Relaxed structures: Bi2S2Te

In Bi2S2Te, every Bi atom was replaced by As, In or La. Each began in the structure of Bi2S2Te, and the atoms and the lattice relaxed within its symmetry.

Bi2S2Te (R3m), relaxed in optPBE-vdW (VASP):
{"group": "R3m", "cell": {"a": 4.195, "c": 29.585}, "sites": [["Bi", "3a", 0, 0, 0.7872], ["Bi", "3a", 0, 0, 0.9969], ["S", "3a", 0, 0, 0.168], ["S", "3a", 0, 0, 0.3934], ["Te", "3a", 0, 0, 0.6012]]}

Bi2S2Te (R3m), relaxed in LDA (GPAW):
{"group": "R3m", "cell": {"a": 4.086, "c": 27.707}, "sites": [["Bi", "3a", 0, 0, 0.0051], ["Bi", "3a", 0, 0, 0.2111], ["S", "3a", 0, 0, 0.6062], ["S", "3a", 0, 0, 0.8269], ["Te", "3a", 0, 0, 0.4039]]}

Bi2S2Te (R3m), relaxed in r2SCAN+D3(BJ) (VASP):
{"group": "R3m", "cell": {"a": 4.133, "c": 29.087}, "sites": [["Bi", "3a", 0, 0, 0.0032], ["Bi", "3a", 0, 0, 0.2126], ["S", "3a", 0, 0, 0.6065], ["S", "3a", 0, 0, 0.8318], ["Te", "3a", 0, 0, 0.3991]]}

Bi2S2Te (R3m), relaxed in optB88-vdW (SIESTA):
{"group": "R3m", "cell": {"a": 4.219, "c": 28.827}, "sites": [["Bi", "3a", 0, 0, 0.7883], ["Bi", "3a", 0, 0, 0.9954], ["S", "3a", 0, 0, 0.1715], ["S", "3a", 0, 0, 0.3936], ["Te", "3a", 0, 0, 0.5979]]}

As2S2Te (R3m), unstable to distortion according to a learned potential, relaxed in rev-vdW-DF2 (VASP):
{"group": "R3m", "cell": {"a": 3.786, "c": 27.475}, "sites": [["As", "3a", 0, 0, 0.0007], ["As", "3a", 0, 0, 0.2156], ["S", "3a", 0, 0, 0.6064], ["S", "3a", 0, 0, 0.8344], ["Te", "3a", 0, 0, 0.3961]]}

As2S2Te (R3m), unstable to distortion according to a learned potential, relaxed in optPBE-vdW (VASP):
{"group": "R3m", "cell": {"a": 3.829, "c": 28.316}, "sites": [["As", "3a", 0, 0, 0.0001], ["As", "3a", 0, 0, 0.7837], ["S", "3a", 0, 0, 0.1633], ["S", "3a", 0, 0, 0.3934], ["Te", "3a", 0, 0, 0.6063]]}

As2S2Te (R3m), unstable to distortion according to a learned potential, relaxed in r2SCAN+D3(BJ) (VASP):
{"group": "R3m", "cell": {"a": 3.753, "c": 27.714}, "sites": [["As", "3a", 0, 0, 0.0002], ["As", "3a", 0, 0, 0.7835], ["S", "3a", 0, 0, 0.1634], ["S", "3a", 0, 0, 0.3935], ["Te", "3a", 0, 0, 0.6062]]}

As2S2Te (R3m), unstable to distortion according to a learned potential, relaxed in optB88-vdW (SIESTA):
{"group": "R3m", "cell": {"a": 3.87, "c": 27.694}, "sites": [["As", "3a", 0, 0, 0.785], ["As", "3a", 0, 0, 0.9985], ["S", "3a", 0, 0, 0.1665], ["S", "3a", 0, 0, 0.3935], ["Te", "3a", 0, 0, 0.6032]]}

In2S2Te (R3m), unstable to distortion according to a learned potential, relaxed in optPBE-vdW (VASP):
{"group": "R3m", "cell": {"a": 3.966, "c": 29.195}, "sites": [["In", "3a", 0, 0, 0.2128], ["In", "3a", 0, 0, 0.9998], ["S", "3a", 0, 0, 0.6083], ["S", "3a", 0, 0, 0.8381], ["Te", "3a", 0, 0, 0.3941]]}

In2S2Te (R3m), unstable to distortion according to a learned potential, relaxed in optB88-vdW (SIESTA):
{"group": "R3m", "cell": {"a": 3.986, "c": 28.608}, "sites": [["In", "3a", 0, 0, 0.0012], ["In", "3a", 0, 0, 0.2117], ["S", "3a", 0, 0, 0.6082], ["S", "3a", 0, 0, 0.8356], ["Te", "3a", 0, 0, 0.3964]]}

La2S2Te (R3m), relaxed in rev-vdW-DF2 (VASP) (doubtful):
{"group": "R3m", "cell": {"a": 4.417, "c": 27.988}, "sites": [["La", "3a", 0, 0, 0.0012], ["La", "3a", 0, 0, 0.2084], ["S", "3a", 0, 0, 0.6074], ["S", "3a", 0, 0, 0.8385], ["Te", "3a", 0, 0, 0.3977]]}

La2S2Te (R3m), relaxed in optPBE-vdW (VASP):
{"group": "R3m", "cell": {"a": 4.446, "c": 28.88}, "sites": [["La", "3a", 0, 0, 0.7906], ["La", "3a", 0, 0, 0.999], ["S", "3a", 0, 0, 0.1603], ["S", "3a", 0, 0, 0.3926], ["Te", "3a", 0, 0, 0.6043]]}

La2S2Te (R3m), relaxed in r2SCAN+D3(BJ) (VASP):
{"group": "R3m", "cell": {"a": 4.428, "c": 28.228}, "sites": [["La", "3a", 0, 0, 0.7917], ["La", "3a", 0, 0, 0.9987], ["S", "3a", 0, 0, 0.1605], ["S", "3a", 0, 0, 0.3926], ["Te", "3a", 0, 0, 0.6034]]}

La2S2Te (R3m), relaxed in optB88-vdW (SIESTA):
{"group": "R3m", "cell": {"a": 4.434, "c": 28.42}, "sites": [["La", "3a", 0, 0, 0.7913], ["La", "3a", 0, 0, 0.998], ["S", "3a", 0, 0, 0.1626], ["S", "3a", 0, 0, 0.3926], ["Te", "3a", 0, 0, 0.6022]]}
